Relaxed structures: Pm-3m Ni3Ge(110) on P2/c YTaO4(001)

3 cells of Ni3Ge(110) on 2 of YTaO4(001), with [1-10] along [100]; the film is strained by +2.8% and +2.5% in the plane and −1.6% along its normal. The learned potential PET-MAD placed the film on the substrate, for up to three pairs of terminations. DFT then relaxed up to 6 Å on each side of the interface, with the rest of the substrate held and the rest of the film rigid, and the same atoms of each slab alone.

The interface (15 Ge, 45 Ni, 56 O, 14 Ta and 14 Y atoms), relaxed in r2SCAN+rVV10:
144
Lattice="5.1082 0 0 0 10.8633 0 0 0 44.8" pbc="T T F"
O 0.202 2.719 7.283
O 0.202 8.15 7.283
O 3.307 0.319 7.454
O 3.307 5.75 7.454
Ta 4.409 1.507 8.33
Ta 4.409 6.939 8.33
Y 1.83 4.14 8.373
Y 1.83 9.572 8.373
O 0.621 0.375 9.082
O 0.621 5.806 9.082
O 3.093 2.471 9.422
O 3.093 7.902 9.422
O 0.446 2.992 9.893
O 0.446 8.424 9.893
O 3.041 5.033 10.147
O 3.041 10.465 10.147
Y 1.645 1.291 10.973
Ta 4.214 3.819 10.984
Y 1.645 6.723 10.973
Ta 4.214 9.251 10.984
O 0.248 5.043 11.791
O 0.248 10.475 11.791
O 2.868 3.033 12.198
O 2.868 8.465 12.198
O 0.135 2.419 12.409
O 0.135 7.851 12.409
O 2.726 0.444 12.825
O 2.726 5.876 12.825
Ta 3.907 1.658 13.618
Y 1.353 4.16 13.618
Ta 3.907 7.089 13.618
Y 1.353 9.592 13.618
O 5.089 0.444 14.411
O 5.089 5.876 14.411
O 2.576 2.379 14.893
O 2.576 7.81 14.893
O 4.938 3.053 14.972
O 4.938 8.485 14.972
O 2.425 4.988 15.455
O 2.425 10.419 15.455
Y 1.053 1.271 16.247
Ta 3.607 3.774 16.247
Y 1.053 6.703 16.247
Ta 3.607 9.206 16.247
O 4.788 4.988 17.04
O 4.788 10.419 17.04
O 2.275 3.053 17.522
O 2.275 8.485 17.522
O 4.637 2.379 17.602
O 4.637 7.81 17.602
O 2.124 0.444 18.084
O 2.124 5.876 18.084
Ta 3.306 1.658 18.876
Y 0.752 4.16 18.876
Ta 3.306 7.089 18.876
Y 0.752 9.592 18.876
O 4.488 0.444 19.669
O 4.488 5.876 19.669
O 1.97 2.413 20.101
O 1.977 7.838 20.107
O 4.344 3.038 20.288
O 4.359 8.466 20.272
O 1.853 5.029 20.691
O 1.835 10.447 20.734
Y 0.476 1.293 21.52
Ta 2.995 3.813 21.508
Y 0.453 6.719 21.516
Ta 3.026 9.229 21.504
O 4.189 5.011 22.334
O 4.171 10.479 22.296
O 1.684 8.409 22.649
O 1.698 2.971 22.653
O 4.147 2.424 23.036
O 4.085 7.919 23.006
O 1.571 5.752 23.329
O 1.458 0.488 23.482
Ta 2.709 7.004 24.115
Y 0.253 9.59 24.123
Ta 2.829 1.591 24.168
Y 0.243 4.181 24.161
O 3.851 0.191 24.889
O 4.011 5.871 24.909
O 1.434 7.956 25.125
O 2.163 3.066 25.191
Ni 3.545 3.134 26.602
Ni 3.79 6.678 26.624
Ni 1.316 6.907 26.693
Ni 3.675 10.462 26.665
Ni 1.093 3.113 26.784
Ni 1.148 10.441 26.879
Ge 4.95 8.612 27.744
Ge 4.948 1.378 27.789
Ge 5.046 4.945 27.765
Ni 2.435 1.349 27.936
Ni 2.423 4.988 27.897
Ni 2.505 8.619 27.896
Ni 3.777 3.19 29.015
Ni 3.752 6.779 29.023
Ni 3.795 10.414 29.047
Ni 1.186 3.166 29.133
Ni 1.158 6.808 29.056
Ni 1.232 10.393 29.19
Ge 2.463 1.361 30.308
Ni 5.004 1.363 30.279
Ge 2.458 4.993 30.28
Ni 5.013 4.987 30.273
Ge 2.467 8.585 30.29
Ni 5.006 8.595 30.273
Ni 1.173 3.173 31.535
Ni 3.722 3.178 31.484
Ni 1.183 6.791 31.509
Ni 3.733 6.788 31.495
Ni 3.718 10.406 31.498
Ni 1.157 10.41 31.561
Ni 2.462 1.359 32.726
Ge 5.016 1.359 32.726
Ni 2.462 4.981 32.726
Ge 5.016 4.981 32.726
Ni 2.462 8.602 32.726
Ge 5.016 8.602 32.726
Ni 1.186 3.17 33.961
Ni 3.737 3.171 33.958
Ni 1.186 6.791 33.961
Ni 3.737 6.792 33.958
Ni 1.186 10.412 33.961
Ni 3.737 10.413 33.958
Ge 2.462 1.359 35.136
Ni 5.015 1.361 35.13
Ge 2.462 4.98 35.136
Ni 5.015 4.982 35.13
Ge 2.462 8.601 35.136
Ni 5.015 8.603 35.13
Ni 3.76 3.172 36.449
Ni 3.76 6.793 36.449
Ni 3.76 10.414 36.449
Ni 1.157 3.172 36.45
Ni 1.157 6.793 36.45
Ni 1.157 10.414 36.45
Ni 2.459 1.361 37.46
Ge 5.011 1.362 37.509
Ni 2.459 4.982 37.46
Ge 5.011 4.983 37.509
Ni 2.459 8.603 37.46
Ge 5.011 8.604 37.509

The strained slab of Pm-3m Ni3Ge(110) alone (15 Ge and 45 Ni atoms), relaxed in r2SCAN+rVV10:
60
Lattice="5.1082 0 0 0 10.8633 0 0 0 24" pbc="T T F"
Ni 1.268 3.151 6.638
Ni 3.787 3.151 6.636
Ni 1.27 6.772 6.638
Ni 3.789 6.773 6.636
Ni 1.272 10.394 6.636
Ni 3.79 10.393 6.637
Ge 5.084 1.34 7.581
Ge 5.083 4.962 7.581
Ge 5.085 8.583 7.581
Ni 2.53 1.34 7.731
Ni 2.531 4.962 7.73
Ni 2.53 8.582 7.731
Ni 1.257 3.152 8.96
Ni 3.811 3.15 8.956
Ni 1.255 6.771 8.96
Ni 3.81 6.771 8.957
Ni 1.253 10.392 8.958
Ni 3.807 10.393 8.958
Ge 2.531 1.34 10.149
Ni 5.087 1.34 10.112
Ge 2.532 4.961 10.148
Ni 5.085 4.961 10.112
Ge 2.531 8.582 10.149
Ni 5.084 8.582 10.112
Ni 1.251 3.15 11.372
Ni 3.809 3.15 11.369
Ni 1.25 6.771 11.372
Ni 3.808 6.771 11.369
Ni 1.252 10.392 11.37
Ni 3.81 10.393 11.37
Ni 2.531 1.339 12.577
Ge 5.085 1.339 12.577
Ni 2.531 4.96 12.577
Ge 5.085 4.96 12.577
Ni 2.531 8.581 12.577
Ge 5.085 8.581 12.577
Ni 1.256 3.15 13.812
Ni 3.807 3.151 13.809
Ni 1.256 6.771 13.812
Ni 3.807 6.772 13.809
Ni 1.256 10.392 13.812
Ni 3.807 10.393 13.809
Ge 2.532 1.339 14.987
Ni 5.085 1.341 14.981
Ge 2.532 4.96 14.987
Ni 5.085 4.962 14.981
Ge 2.532 8.581 14.987
Ni 5.085 8.583 14.981
Ni 1.227 3.152 16.302
Ni 3.83 3.152 16.3
Ni 1.227 6.773 16.302
Ni 3.83 6.773 16.3
Ni 1.227 10.394 16.302
Ni 3.83 10.394 16.3
Ni 2.528 1.341 17.311
Ni 2.528 4.962 17.311
Ni 2.528 8.583 17.311
Ge 5.081 1.341 17.36
Ge 5.081 4.962 17.36
Ge 5.081 8.584 17.36

The interface (15 Ge, 45 Ni, 56 O, 14 Ta and 14 Y atoms), relaxed in r2SCAN+rVV10:
144
Lattice="5.1082 0 0 0 10.8633 0 0 0 44.8" pbc="T T F"
O 0.202 2.719 7.119
O 0.202 8.15 7.119
O 3.307 0.319 7.29
O 3.307 5.75 7.29
Ta 4.409 1.507 8.167
Y 1.83 4.14 8.209
Ta 4.409 6.939 8.167
Y 1.83 9.572 8.209
O 0.621 0.375 8.918
O 0.621 5.806 8.918
O 3.093 2.471 9.258
O 3.093 7.902 9.258
O 0.446 2.992 9.729
O 0.446 8.424 9.729
O 3.041 5.033 9.983
O 3.041 10.465 9.983
Y 1.645 1.291 10.809
Ta 4.214 3.819 10.82
Y 1.645 6.723 10.809
Ta 4.214 9.251 10.82
O 0.248 5.043 11.627
O 0.248 10.475 11.627
O 2.868 3.033 12.034
O 2.868 8.465 12.034
O 0.135 2.419 12.245
O 0.135 7.851 12.245
O 2.726 0.444 12.662
O 2.726 5.876 12.662
Ta 3.907 1.658 13.454
Y 1.353 4.16 13.454
Ta 3.907 7.089 13.454
Y 1.353 9.592 13.454
O 5.089 0.444 14.247
O 5.089 5.876 14.247
O 2.576 2.379 14.729
O 2.576 7.81 14.729
O 4.938 3.053 14.809
O 4.938 8.485 14.809
O 2.425 4.988 15.291
O 2.425 10.419 15.291
Y 1.053 1.271 16.084
Ta 3.607 3.774 16.084
Y 1.053 6.703 16.084
Ta 3.607 9.206 16.084
O 4.788 4.988 16.876
O 4.788 10.419 16.876
O 4.637 2.379 17.438
O 2.275 3.053 17.358
O 4.637 7.81 17.438
O 2.275 8.485 17.358
O 2.124 0.444 17.92
O 2.124 5.876 17.92
Ta 3.306 1.658 18.713
Y 0.752 4.16 18.713
Ta 3.306 7.089 18.713
Y 0.752 9.592 18.713
O 4.488 0.444 19.505
O 4.488 5.876 19.505
O 1.968 2.409 19.931
O 1.977 7.845 19.937
O 4.348 3.032 20.121
O 4.353 8.48 20.13
O 1.846 5.022 20.534
O 1.849 10.465 20.558
Ta 3.006 3.809 21.333
Y 0.461 6.733 21.342
Y 0.453 1.282 21.358
Ta 3.018 9.254 21.359
O 4.173 5.037 22.131
O 4.149 10.488 22.217
O 1.694 2.943 22.468
O 1.685 8.423 22.475
O 4.132 2.481 22.886
O 4.135 7.918 22.878
O 1.503 5.806 23.18
O 1.467 0.398 23.271
Ta 2.791 6.95 23.932
Ta 2.761 1.586 23.954
Y 0.267 4.178 23.992
Y 0.301 9.573 24.053
O 3.94 5.737 24.685
O 3.912 0.391 24.839
O 1.848 8.148 25.021
O 1.933 2.814 25.052
Ni 1.761 3.736 26.805
Ni 1.774 7.379 26.832
Ni 1.666 0.162 27.049
Ge 4.273 0.19 26.964
Ge 4.316 3.797 27.023
Ge 4.311 7.351 27.03
Ni 0.496 5.571 28.022
Ni 3.016 5.563 28.045
Ni 0.401 9.197 27.998
Ni 0.433 1.976 28.071
Ni 3.038 1.95 28.074
Ni 3.026 9.231 28.051
Ge 1.746 3.758 29.269
Ge 1.746 7.417 29.254
Ge 1.745 0.144 29.38
Ni 4.303 0.149 29.373
Ni 4.297 3.791 29.369
Ni 4.297 7.372 29.363
Ni 0.463 1.969 30.531
Ni 3.014 1.968 30.539
Ni 0.478 5.584 30.517
Ni 3.01 5.586 30.53
Ni 0.475 9.191 30.5
Ni 3.025 9.191 30.53
Ni 1.738 3.774 31.736
Ni 1.739 7.393 31.732
Ni 1.735 0.147 31.764
Ge 4.292 0.147 31.782
Ge 4.293 3.782 31.791
Ge 4.297 7.386 31.791
Ni 0.463 1.961 32.972
Ni 3.017 1.961 32.972
Ni 0.463 5.582 32.972
Ni 3.017 5.582 32.972
Ni 0.463 9.203 32.972
Ni 3.017 9.203 32.972
Ge 1.741 0.15 34.187
Ni 4.295 0.151 34.219
Ge 1.741 3.771 34.187
Ni 4.295 3.772 34.219
Ge 1.741 7.393 34.187
Ni 4.295 7.393 34.219
Ni 0.458 1.962 35.374
Ni 3.02 1.962 35.373
Ni 0.458 5.584 35.374
Ni 3.02 5.583 35.373
Ni 0.458 9.205 35.374
Ni 3.02 9.204 35.373
Ni 1.741 0.151 36.605
Ni 1.741 3.772 36.605
Ni 1.741 7.393 36.605
Ge 4.297 0.152 36.749
Ge 4.297 3.773 36.749
Ge 4.297 7.394 36.749
Ni 0.48 1.962 37.7
Ni 3.007 1.964 37.697
Ni 0.48 5.583 37.7
Ni 3.007 5.585 37.697
Ni 0.48 9.204 37.7
Ni 3.007 9.206 37.697

The strained slab of Pm-3m Ni3Ge(110) alone (15 Ge and 45 Ni atoms), relaxed in r2SCAN+rVV10:
60
Lattice="5.1082 0 0 0 10.8633 0 0 0 24" pbc="T T F"
Ge 4.301 0.157 6.637
Ge 4.301 3.778 6.637
Ge 4.301 7.399 6.637
Ni 1.747 0.157 6.66
Ni 1.747 3.778 6.66
Ni 1.747 7.399 6.66
Ni 0.45 1.967 7.695
Ni 3.044 1.967 7.696
Ni 0.45 5.588 7.695
Ni 3.044 5.588 7.696
Ni 0.45 9.21 7.695
Ni 3.044 9.21 7.696
Ge 1.748 0.157 8.986
Ni 4.302 0.157 9.015
Ge 1.748 3.778 8.986
Ni 4.302 3.778 9.015
Ge 1.748 7.399 8.986
Ni 4.302 7.399 9.015
Ni 0.475 1.967 10.183
Ni 3.022 1.967 10.183
Ni 0.475 5.588 10.183
Ni 3.022 5.588 10.183
Ni 0.475 9.209 10.183
Ni 3.022 9.209 10.183
Ni 1.748 0.156 11.411
Ge 4.303 0.156 11.438
Ni 1.748 3.777 11.411
Ge 4.303 3.777 11.438
Ni 1.748 7.399 11.411
Ge 4.303 7.399 11.438
Ni 0.471 1.967 12.63
Ni 3.025 1.967 12.63
Ni 0.471 5.588 12.63
Ni 3.025 5.588 12.63
Ni 0.471 9.209 12.63
Ni 3.025 9.209 12.63
Ge 1.749 0.156 13.846
Ge 1.749 3.777 13.846
Ge 1.749 7.398 13.846
Ni 4.303 0.156 13.878
Ni 4.303 3.778 13.878
Ni 4.303 7.399 13.878
Ni 0.466 1.968 15.032
Ni 3.028 1.968 15.031
Ni 0.466 5.589 15.032
Ni 3.028 5.589 15.031
Ni 0.466 9.21 15.032
Ni 3.028 9.21 15.031
Ni 1.749 0.157 16.264
Ni 1.749 3.778 16.264
Ni 1.749 7.399 16.264
Ge 4.306 0.158 16.407
Ge 4.306 3.779 16.407
Ge 4.306 7.4 16.407
Ni 0.488 1.967 17.358
Ni 3.015 1.969 17.356
Ni 0.488 5.588 17.358
Ni 3.015 5.59 17.356
Ni 0.488 9.21 17.358
Ni 3.015 9.211 17.356
